Relaxed structures: Ni(001) on BeO(10−10) (wurtzite structure)

The metal film is strained to fit the substrate, and the learned potential PET-MAD placed it. DFT then relaxed the substrate's upper half and the film's two nearest planes, with the rest of the film rigid.

The substrate's slab alone (48 Be and 48 O atoms), relaxed in r2SCAN+rVV10:
96
Lattice="-8.06 0 0 -2.6867 -8.7249 0 0 0 25.754" pbc="T T F"
O -8.061 -6.672 5.5
O -5.374 -6.672 5.5
O -2.688 -6.672 5.5
O -8.061 -2.309 5.5
O -5.374 -2.309 5.5
O -2.688 -2.309 5.5
Be -8.06 -5.204 5.75
Be -5.374 -5.204 5.75
Be -2.687 -5.204 5.75
Be -8.06 -0.842 5.75
Be -5.374 -0.842 5.75
Be -2.687 -0.842 5.75
Be -9.404 -7.23 6.079
Be -6.717 -7.23 6.079
Be -4.031 -7.23 6.079
Be -6.717 -2.868 6.079
Be -4.031 -2.868 6.079
Be -1.344 -2.868 6.079
O -9.404 -4.514 6.15
O -6.718 -4.514 6.15
O -4.031 -4.514 6.15
O -6.718 -0.151 6.15
O -4.031 -0.151 6.15
O -1.344 -0.151 6.15
Be -9.404 -8.679 7.84
Be -6.717 -8.679 7.84
Be -4.031 -8.679 7.84
O -9.403 -7.072 7.819
O -6.717 -7.072 7.819
O -4.03 -7.072 7.819
Be -6.717 -4.317 7.84
Be -4.031 -4.317 7.84
Be -1.344 -4.317 7.84
O -6.717 -2.709 7.819
O -4.03 -2.709 7.819
O -1.343 -2.709 7.819
Be -8.06 -6.539 8.544
Be -5.373 -6.539 8.544
Be -2.687 -6.539 8.544
O -8.06 -4.891 8.544
O -5.373 -4.891 8.544
O -2.687 -4.891 8.544
Be -8.06 -2.176 8.544
Be -5.373 -2.176 8.544
Be -2.687 -2.176 8.544
O -8.06 -0.528 8.544
O -5.373 -0.528 8.544
O -2.687 -0.528 8.544
Be -8.063 -8.721 10.136
Be -5.376 -8.721 10.136
Be -2.689 -8.721 10.136
O -8.063 -7.074 10.136
O -5.376 -7.074 10.136
O -2.689 -7.074 10.136
Be -8.063 -4.358 10.136
Be -5.376 -4.358 10.136
Be -2.689 -4.358 10.136
O -8.063 -2.712 10.136
O -5.376 -2.712 10.136
O -2.689 -2.712 10.136
Be -9.406 -6.5 10.828
Be -6.72 -6.5 10.828
Be -4.033 -6.5 10.828
O -9.406 -4.894 10.845
O -6.719 -4.894 10.845
O -4.033 -4.894 10.845
Be -6.72 -2.138 10.828
Be -4.033 -2.138 10.828
Be -1.346 -2.138 10.828
O -6.719 -0.531 10.845
O -4.033 -0.531 10.845
O -1.346 -0.531 10.845
O -9.407 -6.698 12.523
O -6.72 -6.698 12.523
O -4.034 -6.698 12.523
O -6.72 -2.336 12.523
O -4.034 -2.336 12.523
O -1.347 -2.336 12.523
Be -9.407 -5.054 12.6
Be -6.721 -5.054 12.6
Be -4.034 -5.054 12.6
Be -6.72 -0.692 12.6
Be -4.034 -0.692 12.6
Be -1.347 -0.692 12.6
Be -8.064 -7.39 12.916
Be -5.377 -7.39 12.916
Be -2.691 -7.39 12.916
Be -8.064 -3.027 12.916
Be -5.377 -3.027 12.916
Be -2.691 -3.027 12.916
O -8.064 -4.493 13.166
O -5.377 -4.493 13.166
O -2.691 -4.493 13.166
O -8.064 -0.131 13.166
O -5.377 -0.131 13.166
O -2.691 -0.131 13.166

The strained film alone (44 Ni atoms), relaxed in r2SCAN+rVV10:
44
Lattice="-8.06 0 0 -2.6867 -8.7249 0 0 0 25.754" pbc="T T F"
Ni -2.509 -8.053 15.567
Ni -8.126 -7.26 15.567
Ni -5.684 -6.467 15.567
Ni -3.241 -5.674 15.567
Ni -8.859 -4.88 15.567
Ni -6.416 -4.087 15.567
Ni -3.974 -3.294 15.567
Ni -1.532 -2.501 15.567
Ni -7.149 -1.708 15.567
Ni -4.707 -0.915 15.567
Ni -2.264 -0.121 15.567
Ni -6.539 -8.053 17.163
Ni -4.096 -7.26 17.163
Ni -9.714 -6.467 17.163
Ni -7.271 -5.674 17.163
Ni -4.829 -4.881 17.163
Ni -2.387 -4.087 17.163
Ni -8.004 -3.294 17.163
Ni -5.562 -2.501 17.163
Ni -3.119 -1.708 17.163
Ni -0.677 -0.915 17.163
Ni -6.295 -0.122 17.163
Ni -2.51 -8.055 18.867
Ni -8.128 -7.261 18.867
Ni -5.685 -6.468 18.867
Ni -3.243 -5.675 18.867
Ni -8.861 -4.882 18.867
Ni -6.418 -4.089 18.867
Ni -3.976 -3.296 18.867
Ni -1.533 -2.503 18.867
Ni -7.151 -1.709 18.867
Ni -4.708 -0.916 18.867
Ni -2.266 -0.123 18.867
Ni -6.54 -8.055 20.6
Ni -4.098 -7.261 20.6
Ni -9.716 -6.468 20.6
Ni -7.273 -5.675 20.6
Ni -4.831 -4.882 20.6
Ni -2.388 -4.089 20.6
Ni -8.006 -3.296 20.6
Ni -5.563 -2.502 20.6
Ni -3.121 -1.709 20.6
Ni -0.678 -0.916 20.6
Ni -6.296 -0.123 20.6
